Relaxed structures from a DFT study of interstitial H at the coherent twin boundary on (111) in C (Fd-3m)

They can include metastable forms and reference structures, such as a clean host or a free molecule. Learned potentials proposed many of the starting structures, and made any amorphous part.

A guest at one site (C432H, charge +1), relaxed in r2SCAN:
433
Lattice="7.5515 -4.3599 0 0 8.7197 0 0 0 37.0507" pbc="T T T"
C 6.283 -2.176 1.484
C 2.523 -0.005 1.485
C 5.036 -0.001 1.501
C 1.259 2.185 1.481
C 3.785 2.183 1.488
C 6.294 2.178 1.501
C 0 4.359 1.501
C 2.518 4.359 1.501
C 5.034 4.358 1.501
C 7.546 4.355 1.483
C 1.259 6.531 1.492
C 3.776 6.537 1.501
C 7.537 -2.9 1.968
C 3.778 -0.73 2.014
C 6.293 -0.727 2.015
C 2.53 1.458 1.976
C 5.036 1.452 2.016
C 1.259 3.634 2.013
C 3.776 3.632 2.017
C 6.292 3.63 2.014
C 0 5.812 2.017
C 2.518 5.811 2.017
C 5.033 5.811 2.015
C 1.259 7.981 1.984
C 7.529 -2.899 3.492
C 2.536 1.457 3.514
C 1.26 7.974 3.534
C 3.779 -0.73 3.561
C 6.294 -0.729 3.563
C 5.035 1.451 3.563
C 1.26 3.632 3.56
C 3.776 3.629 3.565
C 6.292 3.63 3.561
C 0.002 5.812 3.565
C 2.518 5.811 3.564
C 5.036 5.811 3.562
C 1.267 0.717 3.806
C 2.522 -1.452 4.079
C 5.037 -1.457 4.081
C 3.775 0.72 4.075
C 6.294 0.725 4.082
C 0.007 2.903 4.072
C 2.51 2.901 4.078
C 5.034 2.903 4.082
C 7.549 2.91 4.081
C 1.26 5.085 4.082
C 3.777 5.084 4.082
C 6.298 5.079 4.072
H 1.062 1.084 4.855
C 6.301 -3.63 5.631
C 5.034 -1.455 5.627
C 3.774 0.73 5.628
C 6.294 0.724 5.627
C -0.001 2.898 5.637
C 2.521 2.898 5.637
C 5.037 2.905 5.627
C 1.26 5.082 5.628
C 3.778 5.084 5.627
C 0.006 7.263 5.634
C 2.514 7.263 5.63
C 1.262 0.714 5.902
C 3.777 -2.182 6.145
C 6.293 -2.181 6.149
C 5.034 -0.002 6.144
C 3.779 2.179 6.148
C 6.294 2.178 6.147
C 0.002 4.358 6.146
C 2.518 4.357 6.147
C 5.038 4.358 6.144
C 1.26 6.535 6.148
C 2.533 -0.011 6.176
C 1.263 2.204 6.218
C 7.538 4.345 6.194
C 6.292 -2.18 7.695
C 2.527 -0.007 7.723
C 5.035 -0.001 7.69
C 1.26 2.196 7.739
C 3.779 2.179 7.694
C 6.293 2.177 7.692
C 0 4.359 7.693
C 2.519 4.36 7.693
C 5.035 4.359 7.691
C 7.54 4.351 7.73
C 1.26 6.536 7.694
C 3.777 6.538 7.691
C 7.546 -2.905 8.23
C 3.783 -0.731 8.219
C 6.293 -0.727 8.21
C 2.524 1.455 8.229
C 5.036 1.451 8.21
C 1.259 3.644 8.228
C 3.777 3.633 8.21
C 6.286 3.627 8.223
C 0 5.812 8.21
C 2.519 5.812 8.21
C 5.034 5.812 8.21
C 1.259 7.986 8.226
C 7.549 -2.906 9.789
C 3.78 -0.729 9.783
C 6.294 -0.727 9.778
C 2.521 1.453 9.788
C 5.035 1.451 9.778
C 1.259 3.638 9.787
C 3.776 3.633 9.778
C 6.29 3.63 9.785
C 0 5.812 9.778
C 2.519 5.812 9.778
C 5.035 5.812 9.778
C 1.26 7.99 9.787
C 6.292 -2.18 10.298
C 2.52 -0.002 10.3
C 5.036 -0.001 10.296
C 1.259 2.181 10.302
C 3.778 2.18 10.298
C 6.293 2.178 10.297
C 0 4.361 10.298
C 2.519 4.361 10.298
C 5.033 4.359 10.297
C 7.55 4.358 10.301
C 1.259 6.537 10.298
C 3.777 6.538 10.296
C 6.292 -2.18 11.837
C 2.518 -0.001 11.838
C 5.035 -0.001 11.836
C 1.259 2.18 11.838
C 3.778 2.18 11.837
C 6.293 2.178 11.836
C 0 4.36 11.837
C 2.519 4.36 11.837
C 5.034 4.359 11.836
C 1.259 6.538 11.836
C 3.777 6.538 11.836
C 0 8.718 11.838
C 6.293 -3.634 12.349
C 5.035 -1.454 12.349
C 1.259 0.726 12.35
C 3.777 0.726 12.349
C 6.293 0.726 12.35
C 0 2.906 12.35
C 2.518 2.906 12.35
C 5.035 2.906 12.349
C 1.259 5.085 12.349
C 3.777 5.086 12.35
C 0 7.265 12.349
C 2.518 7.265 12.349
C 6.293 -3.634 13.889
C 2.518 -1.455 13.889
C 5.035 -1.454 13.889
C 1.259 0.726 13.889
C 3.777 0.726 13.889
C 6.293 0.726 13.889
C 0 2.906 13.889
C 2.518 2.906 13.889
C 5.035 2.906 13.889
C 1.259 5.085 13.889
C 3.776 5.086 13.889
C 0.001 7.265 13.889
C 5.035 -2.907 14.402
C 1.259 -0.728 14.402
C 3.776 -0.728 14.402
C 6.293 -0.728 14.402
C 0 1.452 14.402
C 2.518 1.452 14.402
C 5.035 1.452 14.402
C 1.259 3.632 14.402
C 3.777 3.632 14.402
C 6.294 3.632 14.402
C 0.001 5.812 14.402
C 2.518 5.812 14.402
C 5.035 -2.907 15.941
C 1.259 -0.728 15.941
C 3.776 -0.728 15.941
C 6.293 -0.728 15.941
C 0.001 1.452 15.941
C 2.518 1.452 15.941
C 5.035 1.452 15.941
C 1.259 3.632 15.941
C 3.776 3.632 15.941
C 6.294 3.632 15.941
C 0.001 5.812 15.941
C 2.518 5.812 15.941
C 3.776 -2.181 16.454
C 6.293 -2.181 16.454
C 0.001 -0.001 16.454
C 2.518 -0.001 16.454
C 5.035 -0.001 16.454
C 1.259 2.179 16.454
C 3.776 2.179 16.454
C 6.294 2.179 16.454
C 0.001 4.359 16.454
C 2.518 4.359 16.454
C 5.035 4.359 16.454
C 1.259 6.539 16.454
C 3.776 -2.181 17.993
C 6.293 -2.181 17.993
C 0.001 -0.001 17.993
C 2.518 -0.001 17.993
C 5.035 -0.001 17.993
C 1.259 2.179 17.993
C 3.776 2.179 17.993
C 6.293 2.179 17.993
C 0.001 4.359 17.993
C 2.518 4.359 17.993
C 5.035 4.359 17.993
C 1.259 6.539 17.993
C 6.293 -3.634 18.506
C 2.518 -1.454 18.506
C 5.035 -1.454 18.506
C 1.259 0.726 18.506
C 3.776 0.726 18.506
C 6.293 0.726 18.506
C 0.001 2.906 18.506
C 2.518 2.906 18.506
C 5.035 2.906 18.506
C 1.259 5.085 18.506
C 3.776 5.086 18.506
C 0.001 7.265 18.506
C 6.293 -3.634 20.045
C 2.518 -1.454 20.045
C 5.035 -1.454 20.045
C 1.259 0.726 20.045
C 3.776 0.726 20.045
C 6.293 0.726 20.045
C 0.001 2.906 20.045
C 2.518 2.906 20.045
C 5.035 2.906 20.045
C 1.259 5.085 20.045
C 3.776 5.085 20.045
C 0.001 7.265 20.045
C 5.035 -2.908 20.558
C 1.259 -0.728 20.558
C 3.776 -0.728 20.558
C 6.293 -0.728 20.558
C 0.001 1.452 20.558
C 2.518 1.452 20.558
C 5.035 1.452 20.558
C 1.259 3.632 20.558
C 3.776 3.632 20.558
C 6.293 3.632 20.558
C 0.001 5.812 20.558
C 2.518 5.812 20.558
C 5.035 -2.908 22.098
C 1.259 -0.728 22.098
C 3.776 -0.728 22.098
C 6.293 -0.728 22.098
C 0.001 1.452 22.098
C 2.518 1.452 22.098
C 5.035 1.452 22.098
C 1.259 3.632 22.098
C 3.776 3.632 22.098
C 6.293 3.632 22.098
C 0.001 5.812 22.098
C 2.518 5.812 22.098
C 3.776 -2.181 22.61
C 6.293 -2.181 22.61
C 0.001 -0.001 22.61
C 2.518 -0.001 22.61
C 5.035 -0.001 22.61
C 1.259 2.179 22.61
C 3.776 2.179 22.61
C 6.293 2.179 22.61
C 0.001 4.359 22.61
C 2.518 4.359 22.61
C 5.035 4.359 22.61
C 1.259 6.539 22.61
C 3.776 -2.181 24.15
C 6.293 -2.181 24.15
C 0.001 -0.001 24.15
C 2.518 -0.001 24.15
C 5.035 -0.001 24.15
C 1.259 2.179 24.15
C 3.776 2.179 24.15
C 6.293 2.179 24.15
C 0.001 4.359 24.15
C 2.518 4.359 24.15
C 5.035 4.359 24.15
C 1.259 6.539 24.15
C 6.293 -3.634 24.662
C 2.518 -1.454 24.662
C 5.035 -1.454 24.662
C 1.259 0.726 24.662
C 3.776 0.726 24.662
C 6.293 0.726 24.662
C 0.001 2.906 24.662
C 2.518 2.906 24.662
C 5.035 2.906 24.662
C 1.259 5.085 24.662
C 3.776 5.085 24.662
C 0.001 7.265 24.662
C 6.293 -3.634 26.2
C 2.518 -1.454 26.2
C 5.035 -1.454 26.2
C 1.259 0.726 26.2
C 3.776 0.726 26.2
C 6.293 0.726 26.2
C 0 2.906 26.2
C 2.518 2.906 26.2
C 5.035 2.906 26.2
C 1.259 5.085 26.2
C 3.776 5.085 26.2
C 0 7.265 26.2
C 5.035 -2.908 26.717
C 1.259 -0.728 26.717
C 3.776 -0.728 26.717
C 6.293 -0.728 26.717
C 0 1.452 26.717
C 2.518 1.452 26.717
C 5.035 1.452 26.717
C 1.259 3.632 26.717
C 3.776 3.632 26.717
C 6.293 3.632 26.717
C 0 5.812 26.717
C 2.518 5.812 26.717
C 5.035 -2.908 28.28
C 1.259 -0.728 28.28
C 3.776 -0.728 28.28
C 6.293 -0.728 28.28
C 0 1.452 28.28
C 2.518 1.452 28.28
C 5.035 1.452 28.28
C 1.259 3.632 28.28
C 3.776 3.632 28.28
C 6.293 3.632 28.28
C 0 5.812 28.28
C 2.518 5.812 28.28
C 6.293 -3.634 28.796
C 2.518 -1.454 28.796
C 5.035 -1.454 28.796
C 1.259 0.726 28.796
C 3.776 0.726 28.796
C 6.293 0.726 28.796
C 0 2.905 28.796
C 2.518 2.905 28.796
C 5.035 2.905 28.796
C 1.259 5.085 28.796
C 3.776 5.085 28.796
C 0 7.265 28.796
C 6.293 -3.634 30.335
C 5.035 -1.454 30.335
C 1.259 0.726 30.334
C 3.776 0.726 30.335
C 6.293 0.726 30.334
C 0 2.905 30.335
C 2.518 2.905 30.335
C 5.035 2.905 30.335
C 1.259 5.085 30.335
C 3.776 5.085 30.334
C 0.001 7.265 30.335
C 2.518 7.265 30.335
C 6.293 -2.181 30.847
C 0.001 -0.001 30.847
C 2.518 -0.001 30.847
C 5.035 -0.001 30.847
C 1.259 2.179 30.847
C 3.776 2.179 30.847
C 6.293 2.179 30.847
C 0 4.359 30.847
C 2.518 4.359 30.847
C 5.035 4.359 30.847
C 1.259 6.539 30.847
C 3.776 6.539 30.847
C 6.293 -2.181 32.387
C 0 -0.001 32.387
C 2.518 -0.001 32.387
C 5.035 -0.001 32.387
C 1.259 2.179 32.387
C 3.776 2.179 32.387
C 6.294 2.179 32.387
C 0 4.359 32.387
C 2.518 4.359 32.387
C 5.035 4.359 32.387
C 1.259 6.538 32.387
C 3.776 6.539 32.387
C 3.776 -0.728 32.899
C 6.293 -0.727 32.899
C 0 1.452 32.899
C 2.518 1.452 32.899
C 5.035 1.452 32.9
C 1.259 3.632 32.899
C 3.777 3.632 32.899
C 6.293 3.632 32.899
C 0 5.812 32.899
C 2.518 5.812 32.9
C 5.034 5.812 32.899
C 1.259 7.992 32.899
C 3.776 -0.728 34.438
C 6.293 -0.727 34.439
C 0 1.452 34.439
C 2.518 1.452 34.439
C 5.035 1.452 34.439
C 1.259 3.632 34.439
C 3.777 3.633 34.439
C 6.293 3.632 34.438
C 0 5.811 34.439
C 2.518 5.811 34.439
C 5.034 5.812 34.439
C 1.259 7.991 34.439
C 5.033 -1.454 34.951
C 1.259 0.725 34.951
C 3.777 0.726 34.951
C 6.293 0.725 34.953
C 0 2.907 34.951
C 2.519 2.906 34.951
C 5.036 2.906 34.952
C 1.259 5.085 34.952
C 3.776 5.085 34.953
C 6.292 5.085 34.951
C 0 7.264 34.951
C 2.518 7.264 34.951
C 5.032 -1.453 36.491
C 7.55 -1.452 36.49
C 1.259 0.725 36.49
C 3.778 0.726 36.491
C 6.293 0.725 36.495
C 2.52 2.907 36.49
C 5.037 2.906 36.492
C 1.259 5.084 36.493
C 3.776 5.085 36.495
C 6.291 5.086 36.49
C 0 7.263 36.49
C 2.518 7.263 36.491
C 6.288 -2.178 36.999
C 2.52 -0.003 36.999
C 5.035 -0.001 37.008
C 1.26 2.182 36.997
C 3.78 2.181 37.001
C 6.294 2.178 37.008
C 0 4.359 37.008
C 2.518 4.359 37.008
C 5.034 4.359 37.008
C 7.55 4.356 36.998
C 1.259 6.535 37.003
C 3.776 6.538 37.008

A guest at one site (C432H, charge +1), relaxed in r2SCAN:
433
Lattice="7.5515 -4.3599 0 0 8.7197 0 0 0 37.0507" pbc="T T T"
C 3.776 -2.18 1.513
C 6.294 -2.18 1.513
C 0.001 0 1.513
C 2.518 0 1.513
C 5.035 0 1.513
C 1.259 2.18 1.513
C 3.776 2.18 1.513
C 6.294 2.18 1.513
C 0.001 4.36 1.513
C 2.518 4.36 1.513
C 5.035 4.36 1.513
C 1.259 6.54 1.513
C 5.035 -2.906 2.026
C 1.259 -0.726 2.026
C 3.776 -0.726 2.026
C 6.294 -0.726 2.026
C 0.001 1.453 2.026
C 2.518 1.453 2.026
C 5.035 1.453 2.026
C 1.259 3.633 2.026
C 3.776 3.633 2.026
C 6.294 3.633 2.026
C 0.001 5.813 2.026
C 2.518 5.813 2.026
C 5.035 -2.906 3.566
C 1.259 -0.727 3.566
C 3.776 -0.727 3.566
C 6.294 -0.727 3.566
C 0.001 1.453 3.566
C 2.518 1.453 3.566
C 5.035 1.453 3.566
C 1.259 3.633 3.566
C 3.776 3.633 3.566
C 6.294 3.633 3.566
C 0.001 5.813 3.566
C 2.518 5.813 3.566
C 6.294 -3.633 4.078
C 2.518 -1.453 4.078
C 5.035 -1.453 4.078
C 1.259 0.727 4.078
C 3.776 0.727 4.078
C 6.294 0.727 4.078
C 0.001 2.907 4.078
C 2.518 2.907 4.078
C 5.035 2.907 4.078
C 1.259 5.087 4.078
C 3.776 5.087 4.078
C 0.001 7.267 4.078
C 6.294 -3.633 5.618
C 2.518 -1.453 5.618
C 5.035 -1.453 5.617
C 1.259 0.727 5.618
C 3.776 0.727 5.618
C 6.294 0.727 5.618
C 0.001 2.907 5.618
C 2.518 2.907 5.618
C 5.035 2.907 5.617
C 1.259 5.087 5.617
C 3.776 5.087 5.618
C 0.001 7.267 5.618
C 3.776 -2.18 6.13
C 6.294 -2.18 6.13
C 0.001 0 6.13
C 2.518 0 6.13
C 5.035 0 6.13
C 1.259 2.18 6.13
C 3.776 2.18 6.13
C 6.294 2.18 6.13
C 0.001 4.36 6.13
C 2.518 4.36 6.13
C 5.035 4.36 6.13
C 1.259 6.54 6.13
C 3.776 -2.18 7.668
C 6.294 -2.18 7.668
C 0.001 0 7.669
C 2.518 0 7.669
C 5.035 0 7.668
C 1.259 2.18 7.669
C 3.776 2.18 7.668
C 6.293 2.18 7.668
C 0.001 4.36 7.668
C 2.518 4.36 7.668
C 5.035 4.36 7.668
C 1.259 6.54 7.668
C 5.035 -2.907 8.185
C 1.259 -0.727 8.185
C 3.776 -0.727 8.185
C 6.294 -0.727 8.185
C 0.001 1.453 8.185
C 2.518 1.453 8.185
C 5.035 1.453 8.185
C 1.259 3.633 8.185
C 3.776 3.633 8.185
C 6.293 3.633 8.185
C 0.001 5.813 8.185
C 2.518 5.813 8.185
C 5.035 -2.907 9.748
C 1.259 -0.727 9.748
C 3.777 -0.727 9.748
C 6.294 -0.727 9.748
C 0.001 1.453 9.748
C 2.518 1.453 9.748
C 5.035 1.453 9.748
C 1.259 3.634 9.748
C 3.776 3.633 9.748
C 6.293 3.633 9.748
C 0.001 5.813 9.748
C 2.518 5.813 9.748
C 3.777 -2.18 10.265
C 6.294 -2.18 10.264
C 0 0 10.265
C 2.518 0 10.264
C 5.035 0 10.265
C 1.259 2.18 10.264
C 3.776 2.18 10.264
C 6.293 2.18 10.264
C 0.001 4.36 10.264
C 2.518 4.36 10.265
C 5.035 4.36 10.264
C 1.259 6.54 10.264
C 3.777 -2.18 11.803
C 6.293 -2.18 11.802
C 0 0 11.803
C 2.518 0 11.803
C 5.036 0 11.803
C 1.259 2.181 11.803
C 3.776 2.18 11.802
C 6.293 2.179 11.803
C 0.001 4.361 11.803
C 2.518 4.361 11.803
C 5.034 4.36 11.803
C 1.259 6.54 11.802
C 6.292 -3.633 12.315
C 2.519 -1.454 12.315
C 5.036 -1.454 12.316
C 1.259 0.727 12.315
C 3.777 0.726 12.315
C 6.294 0.727 12.317
C 0 2.908 12.315
C 2.518 2.908 12.315
C 5.034 2.906 12.315
C 1.259 5.088 12.315
C 3.776 5.087 12.317
C 0 7.265 12.315
C 2.52 -1.455 13.854
C 5.036 -1.454 13.856
C 1.26 0.727 13.853
C 3.779 0.726 13.855
C 6.294 0.727 13.858
C 0 2.909 13.853
C 2.519 2.909 13.854
C 5.033 2.905 13.854
C 7.551 2.904 13.854
C 1.259 5.089 13.855
C 3.776 5.087 13.858
C 6.291 5.086 13.853
C 5.034 -2.907 14.372
C 7.549 -2.904 14.361
C 3.779 -0.728 14.367
C 6.294 -0.726 14.372
C 2.521 1.454 14.363
C 5.035 1.453 14.371
C 1.259 3.638 14.365
C 3.776 3.634 14.371
C 6.288 3.63 14.362
C 0 5.813 14.372
C 2.519 5.813 14.372
C 1.26 7.99 14.362
C 5.034 -2.907 15.916
C 7.547 -2.903 15.895
C 3.783 -0.73 15.907
C 6.294 -0.726 15.916
C 2.524 1.457 15.899
C 5.036 1.452 15.916
C 1.26 3.643 15.902
C 3.776 3.634 15.916
C 6.284 3.627 15.898
C 0 5.812 15.916
C 2.519 5.813 15.916
C 1.26 7.986 15.897
C 3.776 -2.18 16.432
C 6.292 -2.179 16.427
C 2.527 -0.005 16.398
C 5.036 0 16.431
C 1.26 2.194 16.39
C 3.779 2.181 16.429
C 6.293 2.178 16.429
C 0.001 4.36 16.431
C 2.519 4.361 16.43
C 5.034 4.36 16.43
C 7.538 4.351 16.382
C 1.26 6.537 16.428
C 2.534 -0.008 17.948
C 1.264 2.199 17.928
C 7.533 4.345 17.906
C 3.777 -2.179 17.979
C 6.294 -2.179 17.975
C 5.036 0 17.978
C 3.78 2.181 17.976
C 6.295 2.18 17.977
C 0.003 4.358 17.979
C 2.519 4.36 17.977
C 5.037 4.36 17.978
C 1.261 6.537 17.975
C 1.27 0.729 18.218
C 6.3 -3.628 18.487
C 5.035 -1.453 18.496
C 3.776 0.731 18.494
C 6.295 0.726 18.496
C 0.001 2.898 18.493
C 2.522 2.903 18.489
C 5.038 2.907 18.496
C 1.261 5.085 18.496
C 3.778 5.087 18.496
C 0.009 7.268 18.486
C 2.512 7.266 18.496
H 0.86 0.733 19.269
C 5.038 -1.454 20.042
C 2.522 -1.449 20.049
C 3.776 0.722 20.045
C 6.295 0.727 20.042
C 2.512 2.907 20.043
C 5.035 2.906 20.042
C 1.261 5.089 20.042
C 3.778 5.086 20.042
C 0.001 7.275 20.046
C 6.299 -3.638 20.052
C 0.009 2.906 20.052
C 1.27 0.724 20.32
C 5.037 -2.906 20.561
C 7.533 -2.891 20.633
C 3.78 -0.727 20.563
C 6.295 -0.727 20.561
C 2.534 1.462 20.591
C 5.036 1.454 20.56
C 1.261 3.636 20.563
C 3.777 3.632 20.559
C 6.294 3.633 20.563
C 0.003 5.815 20.559
C 2.519 5.814 20.561
C 1.264 7.975 20.61
C 5.034 -2.907 22.109
C 3.779 -0.727 22.11
C 6.293 -0.725 22.109
C 2.527 1.459 22.14
C 5.036 1.453 22.107
C 1.26 3.636 22.11
C 3.776 3.634 22.107
C 6.292 3.632 22.111
C 0.001 5.814 22.107
C 2.519 5.812 22.108
C 1.26 7.979 22.148
C 7.538 -2.897 22.157
C 3.776 -2.18 22.623
C 6.284 -2.174 22.64
C 2.524 -0.003 22.639
C 5.036 0.001 22.623
C 1.26 2.187 22.641
C 3.783 2.184 22.632
C 6.294 2.179 22.623
C 0 4.361 22.623
C 2.519 4.36 22.623
C 5.034 4.36 22.623
C 7.547 4.356 22.643
C 1.26 6.531 22.636
C 3.776 -2.18 24.167
C 6.288 -2.177 24.176
C 2.521 -0.001 24.175
C 5.035 0.001 24.167
C 1.26 2.184 24.176
C 3.779 2.182 24.172
C 6.294 2.18 24.166
C 0 4.361 24.166
C 2.519 4.36 24.167
C 5.034 4.36 24.166
C 7.549 4.358 24.177
C 1.259 6.535 24.174
C 6.291 -3.633 24.685
C 5.032 -1.451 24.684
C 7.551 -1.451 24.685
C 1.26 0.727 24.685
C 3.779 0.728 24.684
C 6.294 0.727 24.68
C 2.52 2.909 24.684
C 5.036 2.908 24.682
C 1.259 5.085 24.683
C 3.776 5.087 24.68
C 0 7.264 24.685
C 2.519 7.265 24.684
C 6.292 -3.633 26.222
C 2.518 -1.454 26.222
C 5.033 -1.452 26.222
C 1.259 0.727 26.222
C 3.777 0.727 26.222
C 6.294 0.727 26.22
C 0 2.908 26.222
C 2.519 2.908 26.222
C 5.036 2.907 26.221
C 1.259 5.086 26.222
C 3.776 5.087 26.22
C 0 7.265 26.222
C 5.034 -2.906 26.738
C 1.259 -0.727 26.738
C 3.776 -0.726 26.739
C 6.293 -0.726 26.738
C 0 1.454 26.738
C 2.518 1.454 26.738
C 5.036 1.454 26.737
C 1.259 3.633 26.738
C 3.777 3.634 26.738
C 6.293 3.633 26.738
C 0.001 5.813 26.738
C 2.518 5.813 26.738
C 5.035 -2.906 28.302
C 1.259 -0.727 28.301
C 3.776 -0.726 28.302
C 6.293 -0.726 28.301
C 0 1.454 28.301
C 2.518 1.454 28.301
C 5.035 1.454 28.301
C 1.259 3.633 28.302
C 3.777 3.634 28.301
C 6.294 3.633 28.302
C 0.001 5.813 28.301
C 2.518 5.813 28.301
C 6.293 -3.633 28.818
C 2.518 -1.453 28.818
C 5.035 -1.453 28.818
C 1.259 0.727 28.817
C 3.776 0.727 28.818
C 6.294 0.727 28.818
C 0 2.907 28.818
C 2.518 2.907 28.818
C 5.035 2.907 28.818
C 1.259 5.087 28.818
C 3.776 5.087 28.818
C 0.001 7.267 28.818
C 6.293 -3.633 30.356
C 2.518 -1.453 30.356
C 5.035 -1.453 30.356
C 1.259 0.727 30.356
C 3.776 0.727 30.356
C 6.293 0.727 30.356
C 0.001 2.907 30.356
C 2.518 2.907 30.356
C 5.035 2.907 30.356
C 1.259 5.087 30.356
C 3.776 5.087 30.356
C 0.001 7.267 30.356
C 3.776 -2.18 30.869
C 6.293 -2.18 30.869
C 0.001 0 30.869
C 2.518 0 30.869
C 5.035 0 30.869
C 1.259 2.18 30.869
C 3.776 2.18 30.869
C 6.294 2.18 30.869
C 0.001 4.36 30.869
C 2.518 4.36 30.869
C 5.035 4.36 30.869
C 1.259 6.54 30.869
C 3.776 -2.18 32.408
C 6.294 -2.18 32.408
C 0.001 0 32.408
C 2.518 0 32.408
C 5.035 0 32.408
C 1.259 2.18 32.408
C 3.776 2.18 32.408
C 6.294 2.18 32.408
C 0.001 4.36 32.408
C 2.518 4.36 32.408
C 5.035 4.36 32.408
C 1.259 6.54 32.408
C 5.035 -2.906 32.921
C 1.259 -0.726 32.921
C 3.776 -0.726 32.921
C 6.294 -0.726 32.921
C 0.001 1.454 32.921
C 2.518 1.454 32.921
C 5.035 1.454 32.921
C 1.259 3.633 32.921
C 3.776 3.633 32.921
C 6.294 3.633 32.921
C 0.001 5.813 32.921
C 2.518 5.813 32.921
C 5.035 -2.906 34.46
C 1.259 -0.726 34.46
C 3.776 -0.726 34.46
C 6.294 -0.726 34.46
C 0.001 1.453 34.46
C 2.518 1.453 34.46
C 5.035 1.453 34.46
C 1.259 3.633 34.46
C 3.776 3.633 34.46
C 6.294 3.633 34.46
C 0.001 5.813 34.46
C 2.518 5.813 34.46
C 6.294 -3.633 34.973
C 2.518 -1.453 34.973
C 5.035 -1.453 34.973
C 1.259 0.727 34.973
C 3.776 0.727 34.973
C 6.294 0.727 34.973
C 0.001 2.907 34.973
C 2.518 2.907 34.973
C 5.035 2.907 34.973
C 1.259 5.087 34.973
C 3.776 5.087 34.973
C 0.001 7.267 34.973
C 6.294 -3.633 36.512
C 2.518 -1.453 36.512
C 5.035 -1.453 36.512
C 1.259 0.727 36.512
C 3.776 0.727 36.512
C 6.294 0.727 36.512
C 0.001 2.907 36.512
C 2.518 2.907 36.512
C 5.035 2.907 36.512
C 1.259 5.087 36.512
C 3.776 5.087 36.512
C 0.001 7.267 36.512
C 3.776 -2.18 37.025
C 6.294 -2.18 37.025
C 0.001 0 37.025
C 2.518 0 37.025
C 5.035 0 37.025
C 1.259 2.18 37.025
C 3.776 2.18 37.025
C 6.294 2.18 37.025
C 0.001 4.36 37.025
C 2.518 4.36 37.025
C 5.035 4.36 37.025
C 1.259 6.54 37.025
